Relaxed structures from a DFT study of these cases:
- HfCl4 adsorbed on a full inhibitor layer of (dimethylamino)trimethylsilane (bound by SiMe3(NMe2) + H* → SiC3H9* + C2H7N; 2.5 per nm²) on amorphous Si2N2O with 1.7 NH2, 3.4 OH and 3.4 NH per nm²
- the reaction O-[C3H9Si]* + HfCl4 → O-HfCl3* + [C3H9Si]Cl at a full inhibitor layer of (dimethylamino)trimethylsilane (bound by SiMe3(NMe2) + H* → SiC3H9* + C2H7N; 2.5 per nm²) on amorphous Si2N2O with 1.7 NH2, 3.4 OH and 3.4 NH per nm²
- the reaction O-H* + HfCl4 → O-HfCl3* + HCl at a full inhibitor layer of (dimethylamino)trimethylsilane (bound by SiMe3(NMe2) + H* → SiC3H9* + C2H7N; 2.5 per nm²) on amorphous Si2N2O with 1.7 NH2, 3.4 OH and 3.4 NH per nm²
- HfCl4 adsorbed on a full inhibitor layer of (dimethylamino)trimethylsilane (bound by SiMe3(NMe2) + H* → SiC3H9* + C2H7N; 2.5 per nm²), less one molecule per cell, on amorphous Si2N2O with 1.7 NH2, 3.4 OH and 3.4 NH per nm²
- the reaction O-[C3H9Si]* + HfCl4 → O-HfCl3* + [C3H9Si]Cl at a full inhibitor layer of (dimethylamino)trimethylsilane (bound by SiMe3(NMe2) + H* → SiC3H9* + C2H7N; 2.5 per nm²), less one molecule per cell, on amorphous Si2N2O with 1.7 NH2, 3.4 OH and 3.4 NH per nm²
- the reaction O-H* + HfCl4 → O-HfCl3* + HCl at a full inhibitor layer of (dimethylamino)trimethylsilane (bound by SiMe3(NMe2) + H* → SiC3H9* + C2H7N; 2.5 per nm²), less one molecule per cell, on amorphous Si2N2O with 1.7 NH2, 3.4 OH and 3.4 NH per nm²

They can include metastable forms and reference structures, such as a clean host or a free molecule. Learned potentials proposed many of the starting structures, and made any amorphous part.

A slab (C6Cl4H40HfN38O18Si37), relaxed in r2SCAN+rVV10 with the first 43 atoms held:
144
Lattice="10.922 0 0 0.0679 10.7905 0 0 0 30" pbc="T T F"
H 0.708 9.594 6
H 10.115 7.177 6.79
N 0.896 10.101 6.853
H 7.609 5.787 6.981
H 4.85 7.588 7.139
H 3.106 3.447 7.18
H 0.412 4.178 7.151
H 6.426 8.573 7.281
H 3.903 5.499 7.486
H 7.761 3.693 7.649
O 9.733 1.228 7.785
H 4.053 0.94 7.923
N 7.094 8.241 7.956
Si 10.594 10.637 7.956
N 2.712 3.195 8.079
Si 4.576 6.609 8.206
Si 7.427 6.565 8.23
Si 10.137 7.73 8.165
N 9.49 9.339 8.226
N 7.232 0.273 8.261
Si 1.631 9.395 8.302
H 3.095 9.39 8.338
N 7.762 3.069 8.437
Si 1.142 3.917 8.402
H 6.286 0.528 8.525
Si 8.35 1.501 8.583
N 0.922 7.84 8.628
Si 3.59 1.934 8.909
Si 7.85 9.495 8.861
N 6.018 6.035 9.082
N 8.939 6.819 9.06
N 0.775 10.541 9.269
N 3.588 7.161 9.469
O 0.424 2.97 9.571
N 1.164 5.246 9.554
Si 1.85 6.815 9.665
O 4.874 2.335 9.835
O 2.588 1.441 10.069
Si 8.107 3.356 10.133
N 8.503 1.684 10.305
N 9.365 4.446 10.44
Si 9.002 6.091 10.548
Si 0.161 4.258 10.594
Si 1.445 0.456 10.603
N 7.643 9.66 10.619
Si 6.161 5.474 10.737
N 6.687 3.833 10.956
Si 3.834 7.199 11.172
Si 7.757 0.542 11.262
Si 5.56 2.571 11.297
O 10.333 6.599 11.307
N 2.098 7.267 11.341
O 2.44 10.055 11.256
N 7.527 6.315 11.405
O 4.809 5.93 11.515
N 0.414 1.056 11.873
N 6.273 1.122 12.009
O 4.388 8.456 12.032
Si 1.784 8.802 12.037
N 0.115 9.125 12.038
O 4.577 3.403 12.264
N 0.455 4.019 12.317
Si 7.961 9.214 12.337
N 8.782 10.737 12.543
Si 10.438 7.658 12.552
Si 10.455 10.627 12.684
Si 0.855 2.406 12.867
Si 8.048 6.438 13.032
N 8.845 7.93 12.982
N 2.477 2.205 13.299
Si 5.958 0.162 13.499
N 6.66 9.301 13.474
Si 3.691 3.359 13.593
Si 3.969 8.974 13.569
N 9.04 5.14 13.699
Si 10.812 5.091 13.684
N 0.37 6.772 13.721
N 2.292 8.723 13.676
N 4.35 10.651 13.765
O 3.197 4.789 14.144
O 0.044 2.145 14.29
O 10.709 10.493 14.288
Si 3.277 1.105 14.387
N 6.983 6.434 14.371
O 6.802 3.672 14.681
N 4.695 7.996 14.715
Si 6.358 8.037 14.719
O 6.64 0.957 14.782
N 4.421 2.381 14.804
Si 7.76 4.954 14.842
Si 1.392 7.732 14.772
N 0.62 4.557 15.147
Si 0.378 0.831 15.231
H 4.103 7.346 15.229
Si 6.03 2.368 15.332
H 0.463 3.574 15.334
N 2.067 0.601 15.464
Si 2.253 5.018 15.484
N 2.354 6.688 15.742
O 0.629 8.657 15.873
H 2.351 10.635 16.105
O 6.855 8.445 16.216
H 9.353 4.278 16.401
N 8.466 4.787 16.496
H 0.089 8.125 16.511
O 10.612 1.094 16.661
O 2.826 4.178 16.726
H 2.317 6.974 16.714
H 9.082 9.434 16.677
N 6.323 2.533 17.02
H 8.81 5.699 16.989
H 7.857 4.216 17.098
H 7.954 10.7 17.231
H 5.613 3.082 17.492
C 8.792 10.056 17.519
H 6.46 1.7 17.582
Cl 9.887 7.013 17.777
Cl 4.068 8.855 17.805
H 2.204 1.497 18.04
Hf 6.403 8.897 18.031
Si 10.125 0.376 18.067
H 3.939 1.693 18.207
H 1.154 9.553 18.169
H 0.263 3.888 18.381
Si 2.722 3.869 18.352
H 8.618 9.403 18.392
C 2.976 2.045 18.582
H 8.75 2.328 18.756
H 5.06 4.595 18.914
H 0.875 5.459 18.854
C 0.586 10.149 18.885
C 1.048 4.385 18.956
H 3.923 5.933 18.997
C 9.487 1.674 19.227
C 4.042 4.867 19.205
Cl 6.245 0.075 19.399
Cl 6.783 7.092 19.419
H 1.283 10.759 19.459
H 2.919 1.77 19.638
H 10.292 2.29 19.629
H 0.108 9.443 19.571
H 0.909 4.123 20.008
H 8.989 1.187 20.07
H 3.98 4.739 20.289

A slab (C6Cl3H39HfN38O18Si37), relaxed in r2SCAN+rVV10 with the first 43 atoms held:
142
Lattice="10.922 0 0 0.0679 10.7905 0 0 0 30" pbc="T T F"
H 0.708 9.594 6
H 10.115 7.177 6.79
N 0.896 10.101 6.853
H 7.609 5.787 6.981
H 4.85 7.588 7.139
H 3.106 3.447 7.18
H 0.412 4.178 7.151
H 6.426 8.573 7.281
H 3.903 5.499 7.486
H 7.761 3.693 7.649
O 9.733 1.228 7.785
H 4.053 0.94 7.923
N 7.094 8.241 7.956
Si 10.594 10.637 7.956
N 2.712 3.195 8.079
Si 4.576 6.609 8.206
Si 7.427 6.565 8.23
Si 10.137 7.73 8.165
N 9.49 9.339 8.226
N 7.232 0.273 8.261
Si 1.631 9.395 8.302
H 3.095 9.39 8.338
N 7.762 3.069 8.437
Si 1.142 3.917 8.402
H 6.286 0.528 8.525
Si 8.35 1.501 8.583
N 0.922 7.84 8.628
Si 3.59 1.934 8.909
Si 7.85 9.495 8.861
N 6.018 6.035 9.082
N 8.939 6.819 9.06
N 0.775 10.541 9.269
N 3.588 7.161 9.469
O 0.424 2.97 9.571
N 1.164 5.246 9.554
Si 1.85 6.815 9.665
O 4.874 2.335 9.835
O 2.588 1.441 10.069
Si 8.107 3.356 10.133
N 8.503 1.684 10.305
N 9.365 4.446 10.44
Si 9.002 6.091 10.548
Si 0.161 4.258 10.594
Si 1.448 0.452 10.61
N 7.644 9.661 10.616
Si 6.154 5.462 10.723
N 6.685 3.828 10.957
Si 3.826 7.181 11.183
Si 7.758 0.543 11.261
Si 5.555 2.571 11.301
O 10.324 6.596 11.327
N 2.093 7.256 11.347
O 2.436 10.038 11.264
N 7.519 6.313 11.358
O 4.796 5.903 11.498
N 0.424 1.055 11.888
N 6.265 1.117 11.992
O 4.375 8.391 12.116
Si 1.776 8.788 12.05
N 0.107 9.117 12.053
O 4.586 3.398 12.292
N 0.427 4.022 12.331
Si 7.954 9.215 12.328
N 8.785 10.732 12.542
Si 10.407 7.659 12.57
Si 10.458 10.628 12.695
Si 0.85 2.412 12.891
Si 7.997 6.408 12.986
N 8.804 7.911 12.98
N 2.474 2.223 13.324
N 6.638 9.31 13.443
Si 5.938 0.171 13.481
Si 3.705 3.357 13.629
Si 3.954 8.985 13.627
Si 10.752 5.091 13.696
N 8.982 5.163 13.736
N 2.277 8.71 13.703
N 0.335 6.781 13.75
N 4.328 10.664 13.751
O 3.194 4.771 14.212
N 6.802 6.382 14.178
O 0.034 2.137 14.307
O 10.726 10.475 14.297
Si 3.273 1.117 14.407
Si 6.372 8.018 14.638
O 6.635 0.956 14.745
N 4.427 2.375 14.835
Si 1.373 7.722 14.787
O 6.827 3.668 14.879
Si 7.669 5.036 14.894
N 4.71 8.142 14.887
N 0.57 4.58 15.152
H 4.202 7.333 15.234
Si 0.366 0.828 15.25
Si 6.035 2.325 15.405
H 0.33 3.639 15.434
N 2.061 0.607 15.482
Si 2.205 4.996 15.517
N 2.298 6.671 15.766
O 0.619 8.665 15.92
O 7.166 8.177 16.062
H 2.342 10.631 16.109
N 8.228 5.388 16.539
H 9.23 5.583 16.544
O 10.605 1.044 16.684
H 2.601 7.012 16.668
H 0.413 8.174 16.721
O 2.667 4.169 16.818
H 9.051 9.272 16.969
H 7.984 10.654 16.953
N 6.312 2.248 17.086
H 8.103 4.571 17.139
Cl 5.365 5.534 17.294
H 6.247 1.347 17.538
C 8.684 10.098 17.579
H 5.868 2.957 17.655
Hf 7.038 7.171 17.675
H 10.652 3.81 17.803
H 0.245 5.487 18.04
Si 10.064 0.334 18.08
H 1.912 1.552 18.153
H 1.378 9.865 18.182
Si 2.148 3.986 18.385
C 0.346 4.466 18.42
H 8.157 9.712 18.456
H 3.521 1.969 18.73
C 2.459 2.211 18.829
H 8.814 2.329 18.851
C 0.533 10.039 18.851
Cl 5.572 8.478 18.996
H 0.108 9.064 19.111
Cl 8.856 6.954 19.191
C 9.548 1.647 19.286
H 3.009 6.163 19.263
H 10.859 4.465 19.432
C 3.035 5.115 19.572
H 10.39 2.228 19.658
H 4.081 4.849 19.725
H 0.933 10.473 19.768
H 2.16 1.988 19.856
H 9.08 1.164 20.148
H 2.529 5.05 20.54

A slab (C6H40N38O18Si37), relaxed in r2SCAN+rVV10 with the first 43 atoms held:
139
Lattice="10.922 0 0 0.0679 10.7905 0 0 0 27.5" pbc="T T F"
H 0.708 9.594 6
H 10.115 7.177 6.79
N 0.896 10.101 6.853
H 7.609 5.787 6.981
H 4.85 7.588 7.139
H 3.106 3.447 7.18
H 0.412 4.178 7.151
H 6.426 8.573 7.28
H 3.903 5.499 7.486
H 7.761 3.693 7.649
O 9.733 1.228 7.785
H 4.053 0.94 7.923
N 7.094 8.241 7.956
Si 10.594 10.637 7.956
N 2.712 3.195 8.079
Si 4.576 6.609 8.206
Si 7.427 6.565 8.23
Si 10.137 7.73 8.165
N 9.49 9.339 8.226
N 7.232 0.273 8.261
Si 1.631 9.395 8.302
H 3.095 9.39 8.338
N 7.762 3.069 8.437
Si 1.142 3.917 8.402
H 6.286 0.528 8.525
Si 8.35 1.501 8.583
N 0.922 7.84 8.628
Si 3.59 1.934 8.909
Si 7.85 9.495 8.861
N 6.018 6.035 9.082
N 8.939 6.819 9.06
N 0.775 10.541 9.269
N 3.588 7.161 9.469
O 0.424 2.97 9.571
N 1.164 5.246 9.554
Si 1.85 6.815 9.665
O 4.874 2.335 9.835
O 2.588 1.441 10.069
Si 8.107 3.356 10.133
N 8.503 1.684 10.305
N 9.365 4.446 10.44
Si 9.002 6.091 10.548
Si 0.161 4.258 10.594
Si 1.46 0.439 10.608
N 7.65 9.661 10.608
Si 6.164 5.466 10.729
N 6.686 3.829 10.954
Si 3.833 7.169 11.185
Si 7.763 0.541 11.257
Si 5.557 2.576 11.297
O 10.341 6.604 11.283
N 2.102 7.251 11.347
O 2.456 10.031 11.262
N 7.523 6.311 11.393
O 4.796 5.887 11.497
N 0.444 1.041 11.893
N 6.267 1.118 11.976
O 4.389 8.362 12.139
Si 1.81 8.78 12.06
N 0.139 9.107 12.063
O 4.587 3.386 12.301
N 0.426 4.014 12.323
Si 7.963 9.205 12.309
Si 10.428 7.639 12.541
N 8.801 10.724 12.531
Si 10.469 10.612 12.675
Si 0.851 2.416 12.879
Si 8.011 6.413 13.036
N 8.832 7.914 12.967
N 2.467 2.239 13.345
Si 5.923 0.167 13.443
N 6.63 9.319 13.394
Si 3.709 3.366 13.64
N 8.987 5.147 13.741
Si 10.743 5.07 13.7
N 0.364 6.739 13.695
N 2.311 8.674 13.713
Si 3.989 8.963 13.655
N 4.315 10.664 13.739
O 3.217 4.795 14.216
O 10.925 2.135 14.279
N 6.893 6.451 14.314
O 10.729 10.457 14.3
Si 3.27 1.119 14.408
O 6.627 0.937 14.718
Si 6.456 8.099 14.696
N 4.428 2.372 14.848
O 6.803 3.685 14.808
Si 1.367 7.676 14.761
N 4.782 8.195 14.949
Si 7.712 5.03 14.973
N 0.599 4.563 15.143
Si 0.351 0.854 15.226
Si 6.063 2.335 15.355
H 4.26 7.441 15.388
N 2.04 0.627 15.492
H 0.3 3.688 15.542
Si 2.212 5.017 15.508
H 10.77 9.092 15.471
N 2.331 6.697 15.792
O 0.485 8.488 15.883
O 7.398 8.52 15.971
H 7.55 9.466 16.056
H 2.305 10.635 16.106
O 10.474 0.94 16.608
N 8.147 5.139 16.602
O 2.647 4.197 16.829
H 2.106 6.94 16.751
H 8.72 5.909 16.914
N 6.416 2.24 17.027
H 8.354 4.285 17.098
H 5.534 5.093 17.338
H 6.189 1.377 17.501
H 6.162 3.021 17.614
H 4.632 6.509 17.83
H 9.122 9.333 17.976
C 4.867 5.479 18.113
H 8.098 10.77 18.113
Si 10.403 0.602 18.22
H 1.217 9.59 18.199
Si 3.301 4.489 18.314
H 3.943 2.11 18.361
H 1.932 0.354 18.543
C 9.002 10.288 18.494
C 1.117 10.534 18.743
H 9.217 2.671 18.832
H 0.041 2.94 18.759
H 5.443 5.527 19.041
H 1.951 6.491 18.983
C 10.189 2.239 19.083
C 3.573 2.822 19.102
C 2.093 5.471 19.349
H 1.113 4.991 19.386
H 2.632 2.432 19.497
H 8.845 10.076 19.554
H 1.104 10.307 19.812
H 4.285 2.865 19.929
H 10.246 2.15 20.17
H 2.458 5.552 20.377

A slab (C6Cl4H40HfN38O18Si37), relaxed in r2SCAN+rVV10 with the first 43 atoms held:
144
Lattice="10.922 0 0 0.0679 10.7905 0 0 0 30" pbc="T T F"
H 0.708 9.594 6
H 10.115 7.177 6.79
N 0.896 10.101 6.853
H 7.609 5.787 6.981
H 4.85 7.588 7.139
H 3.106 3.447 7.18
H 0.412 4.178 7.151
H 6.426 8.573 7.281
H 3.903 5.499 7.486
H 7.761 3.693 7.649
O 9.733 1.228 7.785
H 4.053 0.94 7.923
N 7.094 8.241 7.956
Si 10.594 10.637 7.956
N 2.712 3.195 8.079
Si 4.576 6.609 8.206
Si 7.427 6.565 8.23
Si 10.137 7.73 8.165
N 9.49 9.339 8.226
N 7.232 0.273 8.261
Si 1.631 9.395 8.302
H 3.095 9.39 8.338
N 7.762 3.069 8.437
Si 1.142 3.917 8.402
H 6.286 0.528 8.525
Si 8.35 1.501 8.583
N 0.922 7.84 8.628
Si 3.59 1.934 8.909
Si 7.85 9.495 8.861
N 6.018 6.035 9.082
N 8.939 6.819 9.06
N 0.775 10.541 9.269
N 3.588 7.161 9.469
O 0.424 2.97 9.571
N 1.164 5.246 9.554
Si 1.85 6.815 9.665
O 4.874 2.335 9.835
O 2.588 1.441 10.069
Si 8.107 3.356 10.133
N 8.503 1.684 10.305
N 9.365 4.446 10.44
Si 9.002 6.091 10.548
Si 0.161 4.258 10.594
Si 1.46 0.447 10.608
N 7.647 9.66 10.606
Si 6.164 5.467 10.727
N 6.683 3.83 10.954
Si 3.831 7.171 11.188
Si 7.754 0.541 11.251
Si 5.548 2.583 11.303
O 10.35 6.592 11.276
N 2.101 7.25 11.349
O 2.451 10.04 11.273
N 7.522 6.318 11.374
O 4.8 5.896 11.499
N 0.445 1.06 11.892
N 6.258 1.113 11.961
N 0.135 9.101 12.026
Si 1.809 8.779 12.058
O 4.356 8.365 12.159
O 4.582 3.399 12.313
N 0.411 4.006 12.336
Si 7.956 9.202 12.307
Si 10.422 7.638 12.521
N 8.799 10.724 12.525
Si 10.467 10.615 12.614
Si 0.848 2.417 12.923
Si 7.997 6.413 13.017
N 8.831 7.912 12.953
Si 5.93 0.157 13.432
N 2.474 2.252 13.357
N 6.625 9.306 13.39
Si 3.708 3.394 13.663
Si 10.717 5.068 13.695
N 8.974 5.158 13.724
N 0.351 6.743 13.69
N 2.282 8.682 13.733
Si 3.97 8.977 13.676
N 4.319 10.673 13.726
N 6.847 6.428 14.25
O 10.805 10.445 14.225
O 0.017 2.089 14.347
O 3.187 4.81 14.262
Si 3.31 1.141 14.408
O 6.648 0.948 14.673
O 6.792 3.683 14.748
Si 6.441 8.066 14.686
Si 1.338 7.665 14.756
N 4.444 2.398 14.863
Si 7.688 5.028 14.949
N 4.772 8.212 14.961
N 0.566 4.559 15.129
H 10.854 9.304 15.051
Si 0.434 0.79 15.245
Si 6.091 2.33 15.34
H 4.253 7.486 15.446
N 2.113 0.649 15.503
Si 2.156 5.023 15.545
H 0.186 3.773 15.631
O 0.284 8.605 15.733
N 2.233 6.715 15.837
O 7.421 8.329 15.954
H 2.365 0.041 16.278
H 7.382 9.137 16.478
N 8.155 5.105 16.551
O 10.682 0.392 16.651
H 2.125 6.993 16.808
O 2.554 4.2 16.864
N 6.493 2.19 16.992
H 8.642 5.882 16.971
H 5.463 4.836 17.087
H 8.005 4.32 17.164
H 6.763 1.278 17.334
H 6.022 2.723 17.704
Hf 10.757 9.48 17.665
H 9.595 2.461 17.768
H 4.784 6.232 17.897
C 4.97 5.159 18.006
H 3.977 1.883 18.081
H 0.372 2.843 18.094
Cl 2.203 9.317 18.145
Si 3.357 4.272 18.306
Cl 8.454 10.007 18.285
Cl 10.385 7.196 18.384
C 10.279 2.909 18.491
H 10.033 3.972 18.597
H 5.688 5.048 18.822
C 3.544 2.506 18.867
H 2.569 2.074 19.108
H 2.299 6.307 19.261
C 2.354 5.25 19.532
H 1.329 4.883 19.606
H 4.17 2.416 19.76
H 7.755 1.423 19.904
Cl 0.114 0.139 20.005
Si 10.121 2.088 20.139
H 2.805 5.193 20.527
C 8.365 1.874 20.686
H 7.953 2.859 20.928
H 1.294 2.877 21.198
C 0.237 2.866 21.466
H 8.296 1.251 21.579
H 10.843 3.901 21.624
H 0.128 2.33 22.411

A slab (C3Cl3H31HfN38O18Si36), relaxed in r2SCAN+rVV10 with the first 43 atoms held:
130
Lattice="10.922 0 0 0.0679 10.7905 0 0 0 30" pbc="T T F"
H 0.708 9.594 6
H 10.115 7.177 6.79
N 0.896 10.101 6.853
H 7.609 5.787 6.981
H 4.85 7.588 7.139
H 3.106 3.447 7.18
H 0.412 4.178 7.151
H 6.426 8.573 7.281
H 3.903 5.499 7.486
H 7.761 3.693 7.649
O 9.733 1.228 7.785
H 4.053 0.94 7.923
N 7.094 8.241 7.956
Si 10.594 10.637 7.956
N 2.712 3.195 8.079
Si 4.576 6.609 8.206
Si 7.427 6.565 8.23
Si 10.137 7.73 8.165
N 9.49 9.339 8.226
N 7.232 0.273 8.261
Si 1.631 9.395 8.302
H 3.095 9.39 8.338
N 7.762 3.069 8.437
Si 1.142 3.917 8.402
H 6.286 0.528 8.525
Si 8.35 1.501 8.583
N 0.922 7.84 8.628
Si 3.59 1.934 8.909
Si 7.85 9.495 8.861
N 6.018 6.035 9.082
N 8.939 6.819 9.06
N 0.775 10.541 9.269
N 3.588 7.161 9.469
O 0.424 2.97 9.571
N 1.164 5.246 9.554
Si 1.85 6.815 9.665
O 4.874 2.335 9.835
O 2.588 1.441 10.069
Si 8.107 3.356 10.133
N 8.503 1.684 10.305
N 9.365 4.446 10.44
Si 9.002 6.091 10.548
Si 0.161 4.258 10.594
Si 1.462 0.448 10.604
N 7.645 9.661 10.607
Si 6.167 5.468 10.731
N 6.682 3.829 10.956
Si 3.836 7.172 11.188
Si 7.751 0.543 11.252
Si 5.545 2.582 11.304
O 10.351 6.594 11.271
N 2.106 7.249 11.348
O 2.456 10.044 11.274
N 7.524 6.318 11.387
O 4.801 5.893 11.501
N 0.438 1.066 11.871
N 6.253 1.113 11.964
N 0.142 9.098 12.013
Si 1.817 8.779 12.053
O 4.373 8.365 12.157
O 4.564 3.383 12.31
N 0.412 4.005 12.331
Si 7.956 9.207 12.31
Si 10.428 7.638 12.515
N 8.804 10.727 12.523
Si 10.472 10.616 12.588
Si 0.833 2.414 12.916
Si 8.006 6.421 13.033
N 8.839 7.92 12.955
Si 5.923 0.171 13.443
N 2.452 2.236 13.373
N 6.628 9.32 13.4
Si 3.692 3.38 13.661
Si 10.719 5.063 13.694
N 8.975 5.155 13.73
N 0.355 6.736 13.679
N 2.301 8.665 13.721
Si 3.985 8.973 13.677
N 4.311 10.675 13.755
O 3.181 4.806 14.244
O 10.85 10.45 14.187
O 10.894 2.095 14.323
N 6.891 6.464 14.301
Si 3.283 1.137 14.444
O 6.649 0.97 14.675
O 6.753 3.704 14.723
Si 1.359 7.646 14.738
Si 6.459 8.098 14.712
N 4.423 2.395 14.874
Si 7.694 5.016 14.962
N 4.784 8.217 14.973
H 10.973 9.352 14.974
N 0.57 4.552 15.125
Si 0.378 0.812 15.246
Si 6.073 2.348 15.342
N 2.061 0.679 15.549
Si 2.165 5.008 15.54
H 4.274 7.482 15.454
H 0.178 3.781 15.64
O 0.347 8.634 15.683
N 2.242 6.704 15.841
O 7.416 8.461 15.993
H 2.303 0.177 16.395
H 7.183 9.228 16.528
O 10.528 0.385 16.588
N 8.161 5.021 16.564
O 2.571 4.18 16.845
H 1.993 6.916 16.805
N 6.461 2.218 16.99
H 8.741 5.725 16.995
H 7.985 4.212 17.14
H 6.87 1.368 17.346
H 5.45 4.873 17.296
Hf 10.543 9.428 17.554
H 5.996 2.738 17.714
H 3.936 1.803 17.977
H 4.664 6.194 18.138
Cl 10.404 7.082 18.116
C 4.879 5.122 18.195
Si 3.281 4.168 18.339
Cl 8.539 10.032 18.657
C 3.489 2.376 18.791
Cl 1.533 9.834 18.826
H 2.51 1.939 19.002
H 5.54 4.981 19.054
H 2.037 6.071 19.357
H 1.173 4.552 19.581
C 2.167 5.006 19.567
H 4.105 2.242 19.684
H 2.585 4.922 20.574
